Relaxed structures: Bi(0001) on WO3(−101) (monoclinic tungsten trioxide structure)

The metal film is strained to fit the substrate, and the learned potential PET-MAD placed it. DFT then relaxed the substrate's upper half and the film's two nearest planes, with the rest of the film rigid.

The strained film alone (36 Bi atoms), relaxed in r2SCAN+rVV10:
36
Lattice="-7.6194 0 0 0 -14.8647 0 0 0 38.6296" pbc="T T F"
Bi -2.123 -8.618 23.448
Bi -2.145 -3.677 23.436
Bi -2.121 -13.598 23.451
Bi -5.947 -11.104 23.504
Bi -5.928 -6.114 23.456
Bi -5.927 -1.246 23.466
Bi -4.741 -13.629 25.007
Bi -0.976 -11.108 25.02
Bi -4.742 -8.577 25.008
Bi -0.941 -6.135 24.991
Bi -4.735 -3.688 25.042
Bi -0.941 -1.223 24.998
Bi -7.508 -13.574 27.372
Bi -3.698 -11.096 27.372
Bi -7.508 -8.619 27.372
Bi -3.698 -6.141 27.372
Bi -7.508 -3.664 27.372
Bi -3.698 -1.186 27.372
Bi -2.428 -13.574 28.985
Bi -6.238 -11.096 28.985
Bi -2.428 -8.619 28.985
Bi -6.238 -6.141 28.985
Bi -2.428 -3.664 28.985
Bi -6.238 -1.186 28.985
Bi -4.968 -13.574 31.383
Bi -1.159 -11.096 31.383
Bi -4.968 -8.619 31.383
Bi -1.159 -6.141 31.383
Bi -4.968 -3.664 31.383
Bi -1.159 -1.186 31.383
Bi -7.508 -13.574 32.996
Bi -3.698 -11.096 32.996
Bi -7.508 -8.619 32.996
Bi -3.698 -6.141 32.996
Bi -7.508 -3.664 32.996
Bi -3.698 -1.186 32.996

The substrate's slab alone (96 O and 32 W atoms), relaxed in r2SCAN+rVV10:
128
Lattice="-7.6194 0 0 0 -14.8647 0 0 0 38.6296" pbc="T T F"
O -3.549 -14.763 5.5
O -3.116 -11.221 5.501
O -3.549 -7.33 5.5
O -3.116 -3.789 5.501
W -3.421 -14.777 7.182
W -3.199 -11.082 7.18
W -3.421 -7.345 7.182
W -3.199 -3.649 7.18
O -3.081 -9.25 7.352
O -3.081 -1.817 7.352
O -3.531 -12.969 7.521
O -3.531 -5.536 7.521
O -1.636 -14.681 7.977
O -1.534 -11.349 8.002
O -4.948 -10.917 8.006
O -5.064 -7.674 8.013
O -1.636 -7.248 7.977
O -1.534 -3.916 8.002
O -4.948 -3.485 8.006
O -5.064 -0.242 8.013
O -5.478 -13.075 9.605
O -7.039 -10.902 9.605
O -7.199 -7.811 9.626
O -5.478 -5.643 9.605
O -7.039 -3.47 9.605
O -7.199 -0.379 9.626
O -1.716 -9.367 9.701
O -1.716 -1.934 9.701
W -5.035 -11.353 9.832
W -1.616 -7.58 9.821
W -5.035 -3.921 9.832
W -1.616 -0.148 9.821
W -1.115 -11.28 9.886
W -5.47 -7.637 9.907
W -1.115 -3.847 9.886
W -5.47 -0.205 9.907
O -3.351 -14.673 10.033
O -3.351 -7.24 10.033
O -1.067 -13.069 10.076
O -3.28 -11.485 10.058
O -1.067 -5.637 10.076
O -3.28 -4.053 10.058
O -4.997 -9.348 10.191
O -4.997 -1.916 10.191
O -5.512 -14.588 11.705
O -5.533 -11.431 11.713
O -1.157 -10.886 11.703
O -1.172 -7.705 11.707
O -5.512 -7.155 11.705
O -5.533 -3.999 11.713
O -1.157 -3.454 11.703
O -1.172 -0.272 11.707
O -3.254 -14.488 13.228
O -3.35 -11.356 13.229
O -5.001 -9.225 13.18
O -3.254 -7.055 13.228
O -3.35 -3.924 13.229
O -5.001 -1.792 13.18
O -1.046 -12.934 13.272
O -1.046 -5.502 13.272
W -1.131 -14.705 13.502
W -5.446 -10.935 13.497
W -1.131 -7.273 13.502
W -5.446 -3.503 13.497
W -4.968 -14.651 13.574
W -1.663 -10.989 13.569
W -4.968 -7.219 13.574
W -1.663 -3.557 13.569
O -7.166 -10.766 13.807
O -1.753 -9.215 13.765
O -7.056 -7.644 13.807
O -7.166 -3.334 13.807
O -1.753 -1.783 13.765
O -7.056 -0.211 13.807
O -5.424 -12.94 13.858
O -5.424 -5.508 13.858
O -1.62 -14.619 15.372
O -1.612 -11.407 15.368
O -4.917 -10.884 15.368
O -4.887 -7.706 15.361
O -1.62 -7.187 15.372
O -1.612 -3.975 15.368
O -4.917 -3.452 15.368
O -4.887 -0.274 15.361
O -5.429 -13.069 16.89
O -5.429 -5.636 16.89
O -1.736 -9.357 17.011
O -7.13 -7.784 17.026
O -1.736 -1.925 17.011
O -7.13 -0.352 17.026
O -7.063 -10.952 17.051
O -7.063 -3.52 17.051
W -4.946 -11.364 17.169
W -5.374 -7.646 17.242
W -1.675 -7.57 17.193
W -4.946 -3.931 17.169
W -5.374 -0.214 17.242
W -1.675 -0.138 17.193
W -1.178 -11.302 17.253
W -1.178 -3.87 17.253
O -1.07 -13.087 17.365
O -3.216 -11.543 17.441
O -1.07 -5.654 17.365
O -3.216 -4.111 17.441
O -3.371 -14.613 17.462
O -4.923 -9.364 17.462
O -3.371 -7.181 17.462
O -4.923 -1.931 17.462
O -5.455 -14.641 19.07
O -5.348 -11.387 19.061
O -1.164 -10.972 19.1
O -1.256 -7.629 19.074
O -5.455 -7.209 19.07
O -5.348 -3.955 19.061
O -1.164 -3.54 19.1
O -1.256 -0.197 19.074
O -6.886 -9.255 19.554
O -6.886 -1.822 19.554
O -7.324 -12.969 19.709
O -7.324 -5.537 19.709
W -7.206 -14.799 19.891
W -6.997 -11.064 19.889
W -7.206 -7.367 19.891
W -6.997 -3.632 19.889
O -6.876 -11.055 21.57
O -7.282 -7.497 21.571
O -6.876 -3.622 21.57
O -7.282 -0.064 21.571

The strained film alone (36 Bi atoms), relaxed in r2SCAN+rVV10:
36
Lattice="-7.6194 0 0 0 -14.8647 0 0 0 38.6296" pbc="T T F"
Bi -3.05 -13.32 23.935
Bi -6.859 -10.842 23.935
Bi -3.05 -8.365 23.935
Bi -6.859 -5.888 23.935
Bi -3.05 -3.41 23.935
Bi -6.859 -0.933 23.935
Bi -5.677 -13.319 25.477
Bi -1.867 -10.841 25.477
Bi -5.677 -8.364 25.477
Bi -1.867 -5.886 25.477
Bi -5.677 -3.409 25.477
Bi -1.867 -0.931 25.477
Bi -0.813 -13.321 27.857
Bi -4.622 -10.844 27.857
Bi -0.813 -8.366 27.857
Bi -4.622 -5.889 27.857
Bi -0.813 -3.411 27.857
Bi -4.622 -0.934 27.857
Bi -3.352 -13.321 29.47
Bi -7.162 -10.844 29.47
Bi -3.352 -8.366 29.47
Bi -7.162 -5.889 29.47
Bi -3.352 -3.411 29.47
Bi -7.162 -0.934 29.47
Bi -5.892 -13.321 31.868
Bi -2.082 -10.844 31.868
Bi -5.892 -8.366 31.868
Bi -2.082 -5.889 31.868
Bi -5.892 -3.411 31.868
Bi -2.082 -0.934 31.868
Bi -0.813 -13.321 33.481
Bi -4.622 -10.844 33.481
Bi -0.813 -8.366 33.481
Bi -4.622 -5.889 33.481
Bi -0.813 -3.411 33.481
Bi -4.622 -0.934 33.481
